Relaxed structures from a DFT study of these cases:
- the etch step (*Si)3SiH + F2(g) → (*Si)2SiHF + *SiF (F2 breaking the Si-Si back bond) on Si(111), with one H on each top Si atom
- the etch step F2(g) → F (on its neighbour Si and a further Si) + F (on the site's own Si), with the surface's Si-Si parted (the first reaction of F2 near the Si-Si back bond of (*Si)3SiH) on Si(111), with one H on each top Si atom

They can include metastable forms and reference structures, such as a clean host or a free molecule. Learned potentials proposed many of the starting structures, and made any amorphous part.

A slab (H18Si54), relaxed in r2SCAN+rVV10 with the first 27 atoms held:
72
Lattice="11.531 0 0 -5.7655 9.9861 0 0 0 22.5" pbc="T T F"
H 1.922 1.11 6
H 5.765 1.11 6
H 9.609 1.11 6
H 0 4.438 6
H 3.844 4.438 6
H 7.687 4.438 6
H -1.922 7.767 6
H 1.922 7.767 6
H 5.766 7.767 6
Si 1.922 1.11 7.496
Si 5.765 1.11 7.496
Si 9.609 1.11 7.496
Si 0 4.438 7.496
Si 3.844 4.438 7.496
Si 7.687 4.438 7.496
Si -1.922 7.767 7.496
Si 1.922 7.767 7.496
Si 5.766 7.767 7.496
Si 0 0 8.28
Si 3.844 0 8.28
Si 7.687 0 8.28
Si -1.922 3.329 8.28
Si 1.922 3.329 8.28
Si 5.766 3.329 8.28
Si -3.844 6.657 8.28
Si 0 6.657 8.28
Si 3.844 6.657 8.28
Si 3.845 0 10.629
Si 7.688 0 10.63
Si -1.92 3.328 10.629
Si 1.923 3.327 10.63
Si 5.766 3.329 10.628
Si -3.842 6.658 10.629
Si 0 6.656 10.628
Si 3.844 6.657 10.629
Si -5.766 9.984 10.629
Si 0.002 2.219 11.414
Si 3.845 2.219 11.416
Si 7.689 2.219 11.415
Si -1.92 5.546 11.417
Si 1.923 5.547 11.417
Si 5.768 5.546 11.416
Si -3.843 8.877 11.417
Si 0.002 8.875 11.414
Si 3.845 8.877 11.416
Si 0.003 2.216 13.765
Si 3.846 2.22 13.769
Si 7.689 2.218 13.765
Si -1.919 5.546 13.769
Si 1.925 5.546 13.768
Si 5.766 5.548 13.767
Si -3.842 8.876 13.768
Si 0.003 8.876 13.766
Si 3.844 8.874 13.768
Si 1.925 1.109 14.531
Si 5.768 1.108 14.528
Si 9.612 1.108 14.527
Si 0.003 4.434 14.53
Si 3.847 4.438 14.531
Si 7.689 4.438 14.528
Si -1.919 7.767 14.53
Si 1.923 7.764 14.53
Si 5.768 7.766 14.53
H 1.923 1.109 16.027
H 5.77 1.107 16.024
H 9.613 1.11 16.023
H 0.005 4.435 16.026
H 3.849 4.439 16.025
H 7.688 4.436 16.025
H -1.916 7.768 16.025
H 1.919 7.763 16.026
H 5.769 7.766 16.025

A slab (H18Si54), relaxed in r2SCAN+rVV10 with the first 27 atoms held:
72
Lattice="11.531 0 0 -5.7655 9.9861 0 0 0 25" pbc="T T F"
H 1.922 1.11 6
H 5.765 1.11 6
H 9.609 1.11 6
H 0 4.438 6
H 3.844 4.438 6
H 7.687 4.438 6
H -1.922 7.767 6
H 1.922 7.767 6
H 5.766 7.767 6
Si 1.922 1.11 7.496
Si 5.765 1.11 7.496
Si 9.609 1.11 7.496
Si 0 4.438 7.496
Si 3.844 4.438 7.496
Si 7.687 4.438 7.496
Si -1.922 7.767 7.496
Si 1.922 7.767 7.496
Si 5.766 7.767 7.496
Si 0 0 8.28
Si 3.844 0 8.28
Si 7.687 0 8.28
Si -1.922 3.329 8.28
Si 1.922 3.329 8.28
Si 5.766 3.329 8.28
Si -3.844 6.657 8.28
Si 0 6.657 8.28
Si 3.844 6.657 8.28
Si 3.845 0 10.629
Si 7.688 0 10.63
Si -1.92 3.328 10.629
Si 1.923 3.327 10.63
Si 5.766 3.329 10.628
Si -3.842 6.658 10.629
Si 0 6.656 10.628
Si 3.844 6.657 10.629
Si -5.766 9.984 10.629
Si 0.002 2.219 11.414
Si 3.845 2.219 11.416
Si 7.689 2.219 11.415
Si -1.92 5.546 11.417
Si 1.923 5.547 11.417
Si 5.768 5.546 11.416
Si -3.843 8.877 11.417
Si 0.002 8.875 11.414
Si 3.845 8.877 11.415
Si 0.003 2.216 13.765
Si 3.846 2.22 13.769
Si 7.689 2.218 13.765
Si -1.919 5.546 13.769
Si 1.925 5.546 13.768
Si 5.766 5.548 13.767
Si -3.842 8.876 13.768
Si 0.003 8.876 13.766
Si 3.844 8.874 13.768
Si 1.925 1.109 14.531
Si 5.768 1.108 14.527
Si 9.612 1.108 14.527
Si 0.003 4.434 14.53
Si 3.847 4.438 14.53
Si 7.689 4.438 14.528
Si -1.919 7.767 14.53
Si 1.923 7.764 14.53
Si 5.768 7.766 14.529
H 1.923 1.109 16.027
H 5.77 1.107 16.023
H 9.613 1.11 16.023
H 0.005 4.435 16.026
H 3.849 4.439 16.025
H 7.688 4.436 16.025
H -1.916 7.768 16.025
H 1.919 7.763 16.026
H 5.769 7.766 16.025

A slab (F2H18Si54), relaxed in r2SCAN+rVV10 with the first 27 atoms held:
74
Lattice="11.531 0 0 -5.7655 9.9861 0 0 0 22.5" pbc="T T F"
H 1.922 1.11 6
H 5.765 1.11 6
H 9.609 1.11 6
H 0 4.438 6
H 3.844 4.438 6
H 7.687 4.438 6
H -1.922 7.767 6
H 1.922 7.767 6
H 5.766 7.767 6
Si 1.922 1.11 7.496
Si 5.765 1.11 7.496
Si 9.609 1.11 7.496
Si 0 4.438 7.496
Si 3.844 4.438 7.496
Si 7.687 4.438 7.496
Si -1.922 7.767 7.496
Si 1.922 7.767 7.496
Si 5.766 7.767 7.496
Si 0 0 8.28
Si 3.844 0 8.28
Si 7.687 0 8.28
Si -1.922 3.329 8.28
Si 1.922 3.329 8.28
Si 5.766 3.329 8.28
Si -3.844 6.657 8.28
Si 0 6.657 8.28
Si 3.844 6.657 8.28
Si -0.005 0.023 10.63
Si 7.693 0.023 10.63
Si 1.939 3.33 10.638
Si 5.748 3.328 10.638
Si -1.922 3.35 10.633
Si 0.036 6.631 10.648
Si 7.651 6.629 10.648
Si 3.844 6.674 10.649
Si -1.922 9.866 10.562
Si 3.844 2.074 11.239
Si 0.005 2.246 11.419
Si 7.684 2.245 11.419
Si -1.921 5.57 11.426
Si -3.865 8.863 11.393
Si 0.022 8.865 11.393
Si 3.845 8.902 11.43
Si 1.964 5.546 11.508
Si 5.724 5.544 11.507
Si 3.846 2.032 13.54
F 3.845 3.677 13.51
Si -3.812 8.984 13.73
Si -0.03 8.984 13.729
Si 0.009 2.32 13.772
Si 7.681 2.319 13.772
Si -1.921 5.616 13.779
Si 3.845 8.98 13.784
Si 1.915 5.718 13.892
Si 5.775 5.718 13.892
Si 1.924 1.195 14.521
Si 5.767 1.195 14.521
Si 9.611 1.218 14.535
Si -1.92 7.848 14.519
Si 1.87 7.951 14.547
Si 5.82 7.951 14.548
Si 0.007 4.533 14.578
Si 7.684 4.533 14.577
Si 3.845 5.254 15.164
H 2.012 1.178 16.01
H 5.68 1.177 16.01
H 9.611 1.204 16.031
F 3.846 3.854 15.98
H -1.92 7.866 16.014
H 1.828 8.011 16.039
H 5.862 8.01 16.04
H -0.055 4.475 16.07
H 7.746 4.475 16.07
H 3.845 6.246 16.282
